Relaxed structures from a DFT study of the B20 CoSi(001) / 4 atomic planes of bcc Ta(110) / B20 CoSi(001) junction

They can include metastable forms and reference structures, such as a clean host or a free molecule. Learned potentials proposed many of the starting structures, and made any amorphous part.

One of the parted halves (50 Co, 50 Si and 48 Ta atoms, net moment 3.6 μB), relaxed in r2SCAN with the first 40 atoms held:
148
Lattice="9.6487 0 0 0 9.8377 0 0 0 44" pbc="T T F"
Co 8.28 0.739 6.5
Co 2.491 2.706 6.5
Co 6.35 4.674 6.5
Co 0.561 6.641 6.5
Co 4.421 8.609 6.5
Si 4.2 1.167 6.55
Si 8.06 3.135 6.55
Si 2.27 5.102 6.55
Si 6.13 7.07 6.55
Si 0.341 9.037 6.55
Co 2.33 0.159 7.418
Si 0.579 1.783 7.374
Co 6.19 2.127 7.418
Si 4.439 3.75 7.374
Co 0.4 4.094 7.418
Si 8.298 5.718 7.374
Co 4.26 6.062 7.418
Si 2.509 7.685 7.374
Co 8.119 8.029 7.418
Si 6.368 9.653 7.374
Co 3.861 1.965 8.701
Co 7.72 3.932 8.701
Co 1.931 5.9 8.701
Co 5.79 7.867 8.701
Co 0.001 9.835 8.701
Si 7.94 1.536 8.751
Si 2.151 3.503 8.751
Si 6.011 5.471 8.751
Si 0.221 7.438 8.751
Si 4.081 9.406 8.751
Co 5.951 0.577 9.619
Si 1.913 0.92 9.576
Co 0.162 2.544 9.619
Si 5.772 2.888 9.576
Co 4.021 4.512 9.619
Si 9.632 4.855 9.576
Co 7.881 6.479 9.619
Si 3.842 6.823 9.576
Co 2.091 8.447 9.619
Si 7.702 8.791 9.576
Co 8.291 0.747 10.912
Co 2.486 2.706 10.921
Co 6.354 4.67 10.917
Co 0.557 6.632 10.913
Co 4.408 8.602 10.903
Si 4.202 1.176 10.956
Si 8.067 3.142 10.982
Si 2.268 5.092 10.971
Si 6.125 7.051 10.957
Si 0.341 9.032 10.965
Co 2.319 0.153 11.827
Si 0.578 1.797 11.791
Co 6.201 2.136 11.825
Si 4.447 3.752 11.789
Si 8.302 5.709 11.796
Co 4.264 6.032 11.836
Si 2.502 7.665 11.776
Co 8.134 8.022 11.809
Si 6.38 9.644 11.751
Co 0.409 4.086 11.854
Co 0.022 0.036 13.115
Co 3.881 2.003 13.102
Co 7.733 3.951 13.139
Co 1.924 5.904 13.121
Co 5.808 7.852 13.072
Si 4.08 9.404 13.102
Si 7.952 1.569 13.198
Si 2.154 3.525 13.222
Si 6.005 5.447 13.226
Si 0.205 7.427 13.189
Co 5.971 0.57 13.929
Si 7.719 8.811 13.932
Si 1.935 0.928 13.964
Si 5.823 2.886 14.022
Si 9.642 4.855 14.036
Co 7.889 6.477 14.035
Si 3.816 6.767 13.978
Co 2.028 8.447 14.007
Co 0.148 2.549 14.101
Co 4.017 4.5 14.126
Co 4.373 8.535 15.146
Co 8.35 0.712 15.336
Si 4.289 1.168 15.315
Co 2.543 2.663 15.345
Co 0.582 6.627 15.38
Si 6.104 7.027 15.423
Co 6.357 4.603 15.454
Si 0.385 9.023 15.648
Si 8.112 3.099 15.749
Si 2.37 5.024 15.743
Si 6.201 9.464 15.976
Co 2.528 0.133 16.092
Co 7.982 8.08 16.112
Si 0.731 1.635 16.175
Co 6.263 1.91 16.208
Si 8.283 5.765 16.197
Si 2.498 7.704 16.151
Si 4.494 3.545 16.26
Co 0.42 4.088 16.269
Co 4.286 6.116 16.275
Ta 4.13 1.473 18.069
Ta 6.574 6.454 18.146
Ta 4.21 8.151 18.096
Ta 8.842 1.707 18.199
Ta 1.818 3.13 18.203
Ta 1.758 6.275 18.158
Ta 9.019 7.954 18.228
Ta 6.465 3.245 18.261
Ta 1.605 9.758 18.277
Ta 8.944 4.738 18.433
Ta 4.144 4.855 18.413
Ta 6.661 9.778 18.363
Ta 4.135 3.123 20.549
Ta 1.737 8.048 20.531
Ta 6.56 8.065 20.527
Ta 4.133 9.722 20.475
Ta 8.979 9.737 20.516
Ta 1.736 1.539 20.568
Ta 6.541 1.549 20.589
Ta 8.967 3.127 20.617
Ta 1.73 4.802 20.558
Ta 6.558 4.839 20.57
Ta 4.15 6.509 20.565
Ta 8.979 6.46 20.611
Ta 1.732 9.725 22.833
Ta 4.153 1.518 22.859
Ta 8.976 1.521 22.89
Ta 1.747 3.164 22.872
Ta 6.549 3.17 22.882
Ta 4.143 4.809 22.855
Ta 8.969 4.809 22.872
Ta 1.739 6.46 22.877
Ta 6.542 6.455 22.882
Ta 4.138 8.105 22.854
Ta 8.973 8.09 22.868
Ta 6.561 9.714 22.854
Ta 1.742 1.516 25.058
Ta 6.555 1.523 25.064
Ta 4.146 3.197 25.072
Ta 8.975 3.173 25.087
Ta 1.729 4.811 25.091
Ta 6.554 4.798 25.095
Ta 4.14 6.427 25.063
Ta 8.972 6.457 25.073
Ta 1.732 8.11 25.075
Ta 6.54 8.091 25.071
Ta 4.155 9.725 25.073
Ta 8.978 9.708 25.087

One of the parted halves (50 Co and 50 Si atoms), relaxed in r2SCAN with the first 40 atoms held:
100
Lattice="9.6487 0 0 0 9.8377 0 0 0 44" pbc="T T F"
Co 0.09 1.111 33.784
Si 5.659 1.54 33.834
Co 3.949 3.078 33.784
Si 9.518 3.507 33.834
Co 7.809 5.046 33.784
Si 3.729 5.475 33.834
Co 2.02 7.013 33.784
Si 7.588 7.442 33.834
Co 5.879 8.981 33.784
Si 1.799 9.41 33.834
Si 7.827 0.187 34.659
Co 3.789 0.531 34.702
Si 2.038 2.155 34.659
Co 7.648 2.499 34.702
Si 5.897 4.123 34.659
Co 1.859 4.466 34.702
Si 0.108 6.09 34.659
Co 5.719 6.434 34.702
Si 3.968 8.058 34.659
Co 9.578 8.402 34.702
Co 1.46 0.369 35.985
Si 9.399 1.908 36.035
Co 5.319 2.337 35.985
Si 3.61 3.876 36.035
Co 9.179 4.304 35.985
Si 7.469 5.843 36.035
Co 3.389 6.272 35.985
Si 1.68 7.811 36.035
Co 7.249 8.239 35.985
Si 5.54 9.778 36.035
Co 7.409 0.949 36.903
Si 3.371 1.293 36.86
Co 1.62 2.916 36.903
Si 7.231 3.26 36.86
Co 5.48 4.884 36.903
Si 1.442 5.228 36.86
Co 9.339 6.851 36.903
Si 5.301 7.195 36.86
Co 3.55 8.819 36.903
Si 9.16 9.163 36.86
Si 5.525 0.041 27.273
Co 1.413 0.39 27.315
Si 9.385 2.009 27.273
Co 5.272 2.357 27.315
Si 3.596 3.976 27.273
Co 9.131 4.325 27.315
Si 7.455 5.944 27.273
Co 3.342 6.292 27.315
Si 1.666 7.911 27.273
Co 7.202 8.26 27.315
Si 3.369 1.311 27.925
Si 7.228 3.279 27.925
Si 1.439 5.246 27.925
Si 5.299 7.214 27.925
Si 9.158 9.181 27.925
Co 7.442 0.974 28.12
Co 1.652 2.942 28.12
Co 5.512 4.909 28.12
Co 9.371 6.877 28.12
Co 3.582 8.844 28.12
Co 0.076 1.125 29.408
Si 5.656 1.55 29.42
Co 3.935 3.093 29.408
Si 9.515 3.517 29.42
Co 7.795 5.06 29.408
Si 3.726 5.485 29.42
Co 2.006 7.028 29.408
Si 7.586 7.452 29.42
Co 5.865 8.996 29.408
Si 1.796 9.42 29.42
Si 7.829 0.181 30.243
Si 2.04 2.148 30.243
Si 5.899 4.116 30.243
Si 0.11 6.083 30.243
Si 3.969 8.051 30.243
Co 3.799 0.534 30.295
Co 7.659 2.501 30.295
Co 1.87 4.469 30.295
Co 5.729 6.436 30.295
Co 9.589 8.404 30.295
Co 1.463 0.366 31.589
Si 9.403 1.91 31.632
Co 5.323 2.334 31.589
Si 3.614 3.877 31.632
Co 9.182 4.301 31.589
Si 7.473 5.845 31.632
Co 3.393 6.269 31.589
Si 1.684 7.812 31.632
Co 7.252 8.236 31.589
Si 5.543 9.78 31.632
Co 7.414 0.946 32.495
Si 3.374 1.289 32.452
Co 1.625 2.914 32.495
Si 7.234 3.257 32.452
Co 5.484 4.881 32.495
Si 1.444 5.224 32.452
Co 9.344 6.849 32.495
Si 5.304 7.192 32.452
Co 3.555 8.816 32.495
Si 9.163 9.159 32.452

One of the parted halves (50 Co and 50 Si atoms, net moment 2.6 μB), relaxed in r2SCAN with the first 40 atoms held:
100
Lattice="9.6487 0 0 0 9.8377 0 0 0 44" pbc="T T F"
Co 0.09 1.111 33.784
Si 5.659 1.54 33.834
Co 3.949 3.078 33.784
Si 9.518 3.507 33.834
Co 7.809 5.046 33.784
Si 3.729 5.475 33.834
Co 2.02 7.013 33.784
Si 7.588 7.442 33.834
Co 5.879 8.981 33.784
Si 1.799 9.41 33.834
Si 7.827 0.187 34.659
Co 3.789 0.531 34.702
Si 2.038 2.155 34.659
Co 7.648 2.499 34.702
Si 5.897 4.123 34.659
Co 1.859 4.466 34.702
Si 0.108 6.09 34.659
Co 5.719 6.434 34.702
Si 3.968 8.058 34.659
Co 9.578 8.402 34.702
Co 1.46 0.369 35.985
Si 9.399 1.908 36.035
Co 5.319 2.337 35.985
Si 3.61 3.876 36.035
Co 9.179 4.304 35.985
Si 7.469 5.843 36.035
Co 3.389 6.272 35.985
Si 1.68 7.811 36.035
Co 7.249 8.239 35.985
Si 5.54 9.778 36.035
Co 7.409 0.949 36.903
Si 3.371 1.293 36.86
Co 1.62 2.916 36.903
Si 7.231 3.26 36.86
Co 5.48 4.884 36.903
Si 1.442 5.228 36.86
Co 9.339 6.851 36.903
Si 5.301 7.195 36.86
Co 3.55 8.819 36.903
Si 9.16 9.163 36.86
Si 5.529 0.025 27.209
Si 9.378 2.002 27.225
Si 3.596 3.956 27.216
Si 7.457 5.931 27.214
Si 1.664 7.888 27.22
Co 1.417 0.407 27.259
Co 5.283 2.375 27.258
Co 9.14 4.347 27.255
Co 3.352 6.306 27.264
Co 7.209 8.279 27.26
Si 3.383 1.331 27.852
Si 7.24 3.301 27.856
Si 1.45 5.267 27.866
Si 5.309 7.238 27.858
Si 9.168 9.201 27.874
Co 7.418 0.989 28.117
Co 1.634 2.949 28.114
Co 5.491 4.921 28.116
Co 9.348 6.886 28.117
Co 3.554 8.855 28.116
Co 0.072 1.117 29.388
Si 5.65 1.547 29.403
Co 3.927 3.08 29.387
Si 9.512 3.511 29.394
Co 7.783 5.04 29.395
Si 3.718 5.477 29.403
Co 2.002 7.019 29.39
Si 7.577 7.454 29.401
Co 5.853 8.989 29.389
Si 1.79 9.417 29.404
Si 7.821 0.179 30.226
Si 2.029 2.146 30.227
Si 5.887 4.108 30.229
Si 0.107 6.086 30.226
Si 3.962 8.049 30.227
Co 3.803 0.528 30.289
Co 7.671 2.506 30.293
Co 1.874 4.46 30.288
Co 5.735 6.425 30.284
Co 9.594 8.401 30.284
Co 1.463 0.371 31.575
Si 9.4 1.905 31.63
Co 5.316 2.339 31.574
Si 3.609 3.877 31.631
Co 9.175 4.311 31.556
Si 7.465 5.85 31.636
Co 3.392 6.273 31.572
Si 1.681 7.815 31.632
Co 7.248 8.241 31.571
Si 5.541 9.784 31.63
Si 3.369 1.297 32.448
Si 7.223 3.261 32.449
Si 1.439 5.23 32.445
Si 5.298 7.201 32.44
Si 9.157 9.163 32.443
Co 7.408 0.948 32.49
Co 1.609 2.921 32.485
Co 5.474 4.89 32.49
Co 9.338 6.851 32.487
Co 3.548 8.822 32.487
